Relaxed structures: Fm-3m Au(111) on Fm-3m YN(100)

5 cells of Au(111) on 3 of YN(100), with [1-21] along [001]; the film is strained by +0.9% and −3.0% in the plane and +1.5% along its normal. The learned potential PET-MAD placed the film on the substrate, for up to three pairs of terminations. DFT then relaxed up to 6 Å on each side of the interface, with the rest of the substrate held and the rest of the film rigid, and the same atoms of each slab alone.

The interface (Au25N30Y30), relaxed in r2SCAN+rVV10:
85
Lattice="3.4554 3.4554 0 -6.9108 3.4554 0 0 0 48" pbc="T T F"
Y -1.728 1.726 6.746
Y -5.183 5.181 6.746
Y -1.728 5.181 6.746
N -3.46 3.452 6.783
N -0.005 3.452 6.783
N 3.451 3.452 6.783
N -1.733 1.727 9.11
N 1.723 1.727 9.11
Y -6.907 3.456 9.127
Y -3.452 3.456 9.127
Y 0.003 3.456 9.127
N -1.733 5.182 9.11
N 0 0 11.581
Y -1.728 1.728 11.581
Y 1.728 1.728 11.581
N -3.455 3.455 11.581
N 0 3.455 11.581
Y -1.728 5.183 11.581
Y 0 0 14.024
N -1.728 1.728 14.024
N 1.728 1.728 14.024
Y -3.455 3.455 14.024
Y 0 3.455 14.024
N -1.728 5.183 14.024
N 0 0 16.467
Y -1.728 1.728 16.467
Y 1.728 1.728 16.467
N -3.455 3.455 16.467
N 0 3.455 16.467
Y -1.728 5.183 16.467
Y 0 0 18.91
N -1.728 1.728 18.91
N 1.728 1.728 18.91
Y -3.455 3.455 18.91
Y 0 3.455 18.91
N -1.728 5.183 18.91
N 0 0 21.354
Y -1.728 1.728 21.354
Y 1.728 1.728 21.354
N -3.455 3.455 21.354
N 0 3.455 21.354
Y -1.728 5.183 21.354
Y 0 0 23.797
N -1.728 1.728 23.797
N 1.728 1.728 23.797
Y -3.455 3.455 23.797
Y 0 3.455 23.797
N -1.728 5.183 23.797
Y -1.724 1.728 26.238
Y 1.727 1.731 26.238
N -3.453 3.457 26.246
Y -1.726 5.185 26.233
N -6.905 3.454 26.254
N -0.002 3.461 26.254
N -1.734 1.738 28.556
Y -3.453 3.461 28.64
N -5.17 5.181 28.551
N -1.725 5.184 28.581
Y -0.005 0.01 28.69
Y 0.012 3.451 28.687
Au -1.671 5.198 30.955
Au -2.294 2.372 31.269
Au -4.499 4.54 31.31
Au 0.396 3.103 31.639
Au -0.305 0.328 31.651
Au -4 2.837 33.579
Au -1.268 3.59 33.831
Au -3.245 5.584 33.848
Au 0.918 1.482 33.945
Au 1.542 4.302 33.943
Au -0.698 2.004 36.242
Au 2.066 2.695 36.242
Au -5.536 3.386 36.242
Au -2.772 4.077 36.242
Au -0.007 4.768 36.242
Au -0.234 0.392 38.652
Au -2.307 2.466 38.652
Au 0.457 3.157 38.652
Au -4.38 4.539 38.652
Au -1.616 5.23 38.652
Au 0.924 1.553 41.125
Au -3.914 2.935 41.125
Au -1.15 3.626 41.125
Au 1.615 4.317 41.125
Au -3.223 5.699 41.125

The strained slab of Fm-3m Au(111) alone (Au25), relaxed in r2SCAN+rVV10:
25
Lattice="3.4554 3.4554 0 -6.9108 3.4554 0 0 0 23.04" pbc="T T F"
Au -0.302 0.33 6.681
Au -2.375 2.404 6.681
Au 0.389 3.094 6.682
Au -4.448 4.476 6.68
Au -1.684 5.168 6.681
Au 0.87 1.504 9.126
Au -3.968 2.886 9.127
Au -1.203 3.577 9.126
Au 1.561 4.268 9.126
Au -3.276 5.65 9.127
Au -0.711 1.999 11.522
Au 2.054 2.69 11.522
Au -5.548 3.381 11.522
Au -2.784 4.072 11.522
Au -0.02 4.763 11.522
Au -0.246 0.387 13.933
Au -2.32 2.46 13.933
Au 0.445 3.151 13.933
Au -4.393 4.533 13.933
Au -1.629 5.224 13.933
Au 0.911 1.547 16.405
Au -3.926 2.93 16.405
Au -1.162 3.621 16.405
Au 1.602 4.312 16.405
Au -3.235 5.694 16.405
